Relaxed crystal structures

TbCu4Hg (F-43m), relaxed in r2SCAN:
{"group": "F-43m", "cell": {"a": 7.148}, "sites": [["Tb", "4a", 0, 0, 0], ["Cu", "16e", 0.6241, 0.6241, 0.6241], ["Hg", "4c", 0.25, 0.25, 0.25]]}
